Relaxed structures: P63/mcm Zr5Ge3(10-10) on R-3c LaCuO3(01-12)

2 cells of Zr5Ge3(10-10) on 3 of LaCuO3(01-12), with [0001] along [2-1-10]; the film is strained by +0.5% and −2.2% in the plane and +0.4% along its normal. The learned potential PET-MAD placed the film on the substrate, for up to three pairs of terminations. DFT then relaxed up to 6 Å on each side of the interface, with the rest of the substrate held and the rest of the film rigid, and the same atoms of each slab alone.

The interface (18 Cu, 24 Ge, 18 La, 54 O and 40 Zr atoms), relaxed in r2SCAN+rVV10:
154
Lattice="0 5.4696 0 -16.2026 0 0 0 0 38.4" pbc="T T F"
O -10.828 0.293 6.789
O -5.427 0.293 6.789
O -0.026 0.293 6.789
O -13.548 2.454 6.8
O -8.147 2.454 6.8
O -2.747 2.454 6.8
La -13.711 0.121 7.222
La -8.31 0.121 7.222
La -2.909 0.121 7.222
La -11.002 2.618 7.222
La -5.601 2.618 7.222
La -0.201 2.618 7.222
O -15.077 3.992 8.696
O -9.676 3.992 8.696
O -4.275 3.992 8.696
O -12.375 4.218 8.687
O -6.974 4.218 8.687
O -1.573 4.218 8.687
Cu -13.618 2.756 8.892
Cu -8.218 2.756 8.892
Cu -2.817 2.756 8.892
Cu -10.919 5.449 8.893
Cu -5.519 5.449 8.893
Cu -0.118 5.449 8.893
O -14.862 1.268 9.049
O -9.461 1.268 9.049
O -4.061 1.268 9.049
O -12.161 1.467 9.04
O -6.76 1.467 9.04
O -1.359 1.467 9.04
O -13.585 2.992 10.836
O -8.184 2.992 10.836
O -2.783 2.992 10.836
O -10.895 5.214 10.841
O -5.494 5.214 10.841
O -0.093 5.214 10.841
La -10.921 2.738 10.942
La -5.52 2.738 10.942
La -0.119 2.738 10.942
La -13.619 5.464 10.941
La -8.218 5.464 10.941
La -2.817 5.464 10.941
O -12.309 1.239 12.674
O -9.656 1.458 12.733
O -4.23 1.532 12.667
O -1.594 1.206 12.753
O -6.939 1.284 12.798
O -15.069 1.479 12.759
Cu -10.889 5.449 12.838
Cu -5.457 0.037 12.876
Cu -13.57 2.706 12.863
Cu -8.186 2.763 12.879
Cu -2.749 2.753 12.857
Cu -0.086 5.448 12.906
O -12.11 3.979 13.025
O -9.418 4.243 13.012
O -3.954 4.27 13.042
O -1.262 3.916 13.134
O -6.734 4.064 13.097
O -14.806 4.205 13.088
La -5.334 2.786 14.545
La -8.219 0.06 14.629
La -10.858 2.662 14.569
La -2.655 0.087 14.653
La -16.127 2.687 14.715
La -13.518 5.389 14.69
O -13.333 2.241 15.003
O -8.469 2.409 15.024
O -5.157 0.44 15.095
O -0.272 0.385 15.147
O -10.743 5.468 15.214
O -2.867 2.572 15.264
O -14.702 4.046 16.341
O -6.483 3.969 16.516
Cu -11.316 0.65 16.838
Cu -5.707 0.725 16.8
Cu -8.129 3.058 16.811
Cu -13.563 2.669 16.937
Cu -3.323 2.317 17.014
Cu -16.157 4.932 17.039
O -9.143 5.372 17.935
O -12.477 1.494 18.015
O -9.516 2.579 17.969
O -1.37 2.74 18.023
O -1.489 5.412 18.015
Zr -5.76 3.389 18.249
O -6.395 1.336 18.463
O -4.28 4.827 18.506
O -11.991 4.215 18.632
O -4.044 2.33 18.772
O -14.741 1.449 18.889
Zr -8.377 1.322 19.089
Zr -0.492 1.335 19.113
Zr -2.428 4.008 19.191
Zr -10.082 4.102 19.186
Zr -13.293 0.101 19.551
Zr -13.196 2.761 19.649
Zr -4.963 0.641 19.915
Ge -15.619 4.148 20.428
Ge -7.377 4.133 20.413
Ge -10.814 1.398 20.572
Ge -2.624 1.331 20.821
Ge -11.583 4.174 21.906
Ge -3.441 4.227 21.926
Ge -14.677 1.424 21.957
Ge -6.637 1.485 21.961
Zr -9.071 0.045 22.229
Zr -9.105 2.796 22.261
Zr -0.966 2.777 22.275
Zr -0.889 0.014 22.36
Zr -14.121 4.152 22.853
Zr -5.995 4.189 22.875
Zr -12.17 1.422 22.951
Zr -4.107 1.465 23.06
Zr -15.162 1.414 24.64
Ge -9.972 1.417 24.64
Zr -7.061 1.414 24.64
Ge -1.871 1.417 24.64
Zr -11.05 4.15 24.64
Ge -8.143 4.15 24.64
Zr -2.949 4.15 24.64
Ge -0.042 4.15 24.64
Zr -12.08 1.415 26.42
Zr -3.978 1.415 26.42
Zr -14.134 4.149 26.417
Zr -6.033 4.149 26.417
Zr -9.054 0.048 26.977
Zr -0.953 0.048 26.977
Zr -9.055 2.783 26.977
Zr -0.954 2.783 26.977
Ge -14.684 1.415 27.353
Ge -6.583 1.415 27.353
Ge -11.53 4.151 27.354
Ge -3.429 4.151 27.354
Ge -10.626 1.414 28.944
Ge -2.525 1.414 28.944
Ge -15.592 4.151 28.946
Ge -7.491 4.151 28.946
Zr -13.109 0.045 29.283
Zr -5.008 0.045 29.283
Zr -13.108 2.781 29.282
Zr -5.007 2.781 29.282
Zr -16.153 1.415 29.884
Zr -8.052 1.415 29.884
Zr -10.065 4.147 29.885
Zr -1.964 4.147 29.885
Ge -14.092 1.416 31.616
Zr -11.28 1.417 31.58
Ge -5.991 1.416 31.616
Zr -3.178 1.417 31.58
Ge -12.128 4.148 31.614
Ge -4.027 4.148 31.614
Zr -14.941 4.151 31.583
Zr -6.84 4.151 31.583

The strained slab of P63/mcm Zr5Ge3(10-10) alone (24 Ge and 40 Zr atoms), relaxed in r2SCAN+rVV10:
64
Lattice="0 5.4696 0 -16.2026 0 0 0 0 25.6" pbc="T T F"
Zr -15.974 1.399 6.806
Zr -7.873 1.399 6.806
Zr -10.189 4.134 6.806
Zr -2.087 4.134 6.806
Zr -13.081 0.031 7.243
Zr -4.98 0.031 7.243
Ge -10.582 1.399 7.169
Ge -2.481 1.399 7.168
Zr -13.081 2.766 7.242
Zr -4.98 2.766 7.243
Ge -15.58 4.134 7.166
Ge -7.479 4.134 7.166
Ge -14.613 1.399 9.207
Ge -6.512 1.399 9.207
Ge -11.549 4.133 9.207
Ge -3.448 4.134 9.207
Zr -9.031 0.031 9.461
Zr -0.929 0.031 9.461
Zr -9.03 2.766 9.461
Zr -0.929 2.766 9.46
Zr -11.986 1.399 10.016
Zr -3.885 1.399 10.016
Zr -14.176 4.133 10.016
Zr -6.075 4.133 10.016
Zr -15.136 1.397 11.849
Ge -9.946 1.4 11.85
Zr -7.035 1.397 11.849
Ge -1.844 1.4 11.85
Zr -11.024 4.133 11.85
Ge -8.117 4.133 11.849
Zr -2.923 4.133 11.85
Ge -0.015 4.133 11.849
Zr -12.053 1.398 13.629
Zr -3.952 1.398 13.629
Zr -14.108 4.132 13.627
Zr -6.007 4.132 13.627
Zr -9.028 0.031 14.187
Zr -0.926 0.031 14.187
Zr -9.029 2.766 14.187
Zr -0.928 2.766 14.187
Ge -14.658 1.398 14.562
Ge -6.557 1.398 14.562
Ge -11.504 4.134 14.563
Ge -3.402 4.134 14.563
Ge -10.6 1.397 16.153
Ge -2.499 1.397 16.153
Ge -15.566 4.134 16.156
Ge -7.465 4.134 16.156
Zr -13.082 0.028 16.493
Zr -4.981 0.028 16.493
Zr -13.082 2.764 16.491
Zr -4.981 2.764 16.491
Zr -16.127 1.398 17.093
Zr -8.025 1.398 17.093
Zr -10.039 4.13 17.094
Zr -1.938 4.13 17.094
Ge -14.066 1.399 18.825
Zr -11.253 1.4 18.79
Ge -5.964 1.399 18.825
Zr -3.152 1.4 18.79
Zr -14.915 4.134 18.793
Ge -12.102 4.131 18.824
Zr -6.813 4.134 18.793
Ge -4.001 4.131 18.824
